Relaxed structures from a DFT study of Ta(NtBu)(NEt2)3 adsorbed on bare Cu(111)

They can include metastable forms and reference structures, such as a clean host or a free molecule. Learned potentials proposed many of the starting structures, and made any amorphous part.

A slab (C16Cu108H39N4Ta), relaxed in vdW-DF2 with the first 54 atoms held:
168
Lattice="13.7917 0 0 -6.8958 11.9439 0 0 0 31.629" pbc="T T F"
Cu 3.065 0 5.271
Cu 7.662 0 5.271
Cu 12.259 0 5.271
Cu 0.766 1.327 5.271
Cu 5.363 1.327 5.271
Cu 9.961 1.327 5.271
Cu -1.533 2.655 5.271
Cu 3.065 2.655 5.271
Cu 7.662 2.655 5.271
Cu 0.767 3.981 5.271
Cu 5.363 3.981 5.271
Cu 9.961 3.981 5.271
Cu -1.533 5.308 5.271
Cu 3.065 5.308 5.271
Cu 7.662 5.308 5.271
Cu -3.831 6.636 5.271
Cu 0.766 6.636 5.271
Cu 5.363 6.636 5.271
Cu -1.533 7.963 5.271
Cu 3.065 7.963 5.271
Cu 7.662 7.963 5.271
Cu -3.831 9.289 5.271
Cu 0.767 9.289 5.271
Cu 5.363 9.289 5.271
Cu -6.13 10.617 5.271
Cu -1.533 10.617 5.271
Cu 3.065 10.617 5.271
Cu 1.533 0 7.439
Cu 6.13 0 7.439
Cu 10.726 0 7.439
Cu -0.766 1.327 7.439
Cu 3.831 1.327 7.439
Cu 8.428 1.327 7.439
Cu 1.533 2.655 7.439
Cu 6.13 2.655 7.439
Cu 10.726 2.655 7.439
Cu -0.766 3.981 7.439
Cu 3.831 3.981 7.439
Cu 8.428 3.981 7.439
Cu -3.065 5.308 7.439
Cu 1.533 5.308 7.439
Cu 6.13 5.308 7.439
Cu -0.767 6.636 7.439
Cu 3.831 6.636 7.439
Cu 8.428 6.636 7.439
Cu -3.065 7.963 7.439
Cu 1.533 7.963 7.439
Cu 6.13 7.963 7.439
Cu -5.363 9.289 7.439
Cu -0.767 9.289 7.439
Cu 3.831 9.289 7.439
Cu -3.065 10.617 7.439
Cu 1.533 10.617 7.439
Cu 6.13 10.617 7.439
Cu 2.281 1.3 9.586
Cu 6.878 1.299 9.582
Cu 11.481 1.299 9.587
Cu -0.013 2.627 9.59
Cu 4.579 2.629 9.587
Cu 9.179 2.627 9.585
Cu 2.281 3.956 9.591
Cu 6.879 3.957 9.586
Cu 11.479 3.953 9.589
Cu -0.017 5.281 9.591
Cu 4.579 5.284 9.59
Cu 9.178 5.281 9.589
Cu -2.317 6.604 9.589
Cu 2.28 6.609 9.59
Cu 6.877 6.611 9.588
Cu -0.018 7.933 9.59
Cu 4.581 7.936 9.59
Cu 9.177 7.932 9.59
Cu -2.316 9.26 9.592
Cu 2.283 9.261 9.588
Cu 6.88 9.262 9.592
Cu -4.615 10.586 9.588
Cu -0.018 10.587 9.592
Cu 4.584 10.589 9.588
Cu -2.316 11.914 9.59
Cu 2.283 11.914 9.582
Cu 6.882 11.916 9.59
Cu 5.34 1.291 11.738
Cu 9.94 1.28 11.731
Cu 3.038 2.613 11.742
Cu 7.631 2.614 11.73
Cu 12.239 2.613 11.748
Cu 5.338 3.945 11.745
Cu 9.94 3.939 11.741
Cu 7.637 5.272 11.742
Cu -1.56 7.912 11.745
Cu -3.862 9.243 11.749
Cu 0.744 9.245 11.744
Cu -1.56 10.573 11.745
Cu 3.043 10.576 11.74
Cu -3.863 11.902 11.739
Cu 0.748 11.913 11.738
Cu 0.74 1.286 11.754
Cu 0.741 3.94 11.756
Cu -1.557 5.264 11.758
Cu 3.037 5.269 11.751
Cu 0.741 6.592 11.755
Cu 5.338 6.598 11.752
Cu 9.935 6.592 11.757
Cu 3.041 7.921 11.752
Cu 7.636 7.921 11.757
Cu 5.338 9.249 11.755
Cu 7.636 10.574 11.756
Cu 5.341 11.901 11.751
H -1.444 10.614 14.085
H 9.511 3.053 14.334
H 0.64 9.636 14.347
H 3.799 1.998 14.523
H 5.406 4.027 14.594
H 7.804 3.188 14.705
H 11.117 0.751 14.887
H 2.561 11.148 14.897
H 11.553 2.451 15.083
C 8.794 3.155 15.164
H 8.943 5.319 15.171
C -1.503 10.752 15.186
H 2.902 9.459 15.297
H -3.186 9.405 15.383
C 0.803 9.962 15.391
H -2.137 11.619 15.356
C 3.476 2.26 15.535
H 2.625 2.944 15.458
H -1.636 8.58 15.537
C 11.341 1.526 15.624
C 5.067 4.233 15.614
H 4.226 4.932 15.557
C 2.284 10.323 15.555
N -0.145 11.06 15.696
C -2.173 9.498 15.786
C 9.063 4.495 15.882
H 3.141 1.347 16.035
N 8.847 1.95 16.026
H 0.575 9.087 16.017
H 12.253 1.239 16.156
H 5.884 4.717 16.155
C 4.646 2.916 16.32
H 10.077 4.55 16.284
N 5.776 2 16.36
Ta 7.191 0.9 16.632
C 10.183 1.695 16.632
H 2.531 10.601 16.585
H 8.358 4.643 16.703
H -2.241 9.577 16.874
H 10.109 0.792 17.242
H 10.438 2.507 17.329
C 4.174 3.231 17.768
H 3.3 3.889 17.755
H 3.906 2.306 18.285
H 4.969 3.724 18.331
H 0.985 10.436 18.307
N 7.401 0.522 18.634
H 7.342 3.326 18.562
H -1.457 10.49 18.917
C 0.633 11.07 19.125
H 8.837 2.813 19.356
C 7.752 2.879 19.469
C 7.145 1.491 19.732
C -0.677 10.474 19.683
H 6.067 1.596 19.916
H 1.409 11.037 19.904
H -0.519 9.438 19.996
H 7.53 3.548 20.305
H -1.036 11.036 20.547
H 7.584 1.088 20.655

The free adsorbate (C16H39N4Ta), relaxed in rev-vdW-DF2:
60
C16H39N4Ta
Ta -0.063 -0.088 -0.099
C 2.594 2.609 1.316
C 1.055 2.611 1.269
C 0.503 2.732 2.701
C 0.568 3.802 0.424
N 0.596 1.384 0.676
H 2.955 1.74 1.885
H 2.975 3.526 1.792
H 3.007 2.55 0.298
H 0.843 3.666 3.174
H 0.846 1.887 3.316
H -0.596 2.728 2.692
H -0.531 3.827 0.394
H 0.939 3.709 -0.608
H 0.927 4.756 0.842
C 2.955 -0.334 -3.066
C 2.692 -0.349 -1.559
N 1.396 -0.92 -1.189
C 1.217 -2.334 -1.527
C 2.192 -3.282 -0.826
H 2.155 0.204 -3.595
H 3.021 -1.348 -3.488
H 3.909 0.171 -3.276
H 2.712 0.679 -1.175
H 3.516 -0.888 -1.051
H 1.274 -2.482 -2.623
H 0.187 -2.629 -1.249
H 3.228 -3.113 -1.15
H 1.94 -4.329 -1.054
H 2.144 -3.14 0.264
C -1.222 -3.783 1.32
C -1.66 -2.346 1.024
N -0.668 -1.322 1.364
C -0.367 -1.2 2.791
C -1.521 -0.642 3.627
H -1.986 -4.493 0.968
H -1.085 -3.953 2.397
H -0.272 -4.015 0.817
H -2.623 -2.143 1.536
H -1.89 -2.257 -0.054
H -0.056 -2.179 3.203
H 0.504 -0.536 2.888
H -2.402 -1.299 3.607
H -1.214 -0.533 4.678
H -1.822 0.347 3.25
C -2.977 1.713 0.335
C -2.563 1.502 -1.117
N -1.634 0.382 -1.276
C -1.785 -0.322 -2.549
C -1.343 0.491 -3.768
H -3.667 2.566 0.422
H -2.098 1.919 0.964
H -3.476 0.815 0.73
H -2.133 2.442 -1.517
H -3.468 1.294 -1.72
H -1.201 -1.258 -2.519
H -2.846 -0.627 -2.674
H -1.46 -0.094 -4.693
H -1.938 1.41 -3.872
H -0.285 0.778 -3.666

The free adsorbate (C16H39N4Ta), relaxed in vdW-DF2:
60
C16H39N4Ta
Ta 0.021 -0.084 -0.046
C 2.413 3.129 0.606
C 1.192 2.595 1.403
C 1.633 2.236 2.848
C 0.089 3.687 1.454
N 0.669 1.408 0.745
H 3.211 2.383 0.587
H 2.806 4.042 1.061
H 2.124 3.349 -0.425
H 2.054 3.109 3.355
H 2.391 1.449 2.827
H 0.781 1.878 3.429
H -0.791 3.311 1.982
H -0.212 3.971 0.443
H 0.449 4.581 1.97
C 2.806 0.184 -2.894
C 2.833 -0.392 -1.462
N 1.542 -1.001 -1.054
C 1.388 -2.414 -1.474
C 2.185 -3.413 -0.608
H 2.067 0.986 -2.966
H 2.551 -0.583 -3.63
H 3.786 0.592 -3.16
H 3.071 0.407 -0.76
H 3.638 -1.134 -1.384
H 1.675 -2.528 -2.529
H 0.325 -2.686 -1.427
H 3.257 -3.216 -0.659
H 2.016 -4.438 -0.952
H 1.873 -3.34 0.436
C -1.383 -3.772 1.219
C -1.81 -2.296 1.07
N -0.746 -1.314 1.398
C -0.494 -1.168 2.853
C -1.531 -0.281 3.575
H -2.218 -4.433 0.971
H -1.073 -3.999 2.241
H -0.549 -4.005 0.555
H -2.698 -2.111 1.69
H -2.134 -2.128 0.037
H -0.468 -2.157 3.328
H 0.5 -0.736 2.986
H -2.542 -0.687 3.483
H -1.297 -0.209 4.641
H -1.526 0.725 3.15
C -3.534 1.654 -0.565
C -2.207 1.743 -1.35
N -1.448 0.47 -1.346
C -1.866 -0.477 -2.409
C -1.289 -0.147 -3.802
H -4.073 2.605 -0.613
H -3.337 1.419 0.484
H -4.186 0.877 -0.971
H -1.58 2.517 -0.907
H -2.415 2.054 -2.382
H -1.546 -1.491 -2.135
H -2.962 -0.519 -2.461
H -1.645 -0.868 -4.543
H -1.591 0.849 -4.13
H -0.198 -0.182 -3.777
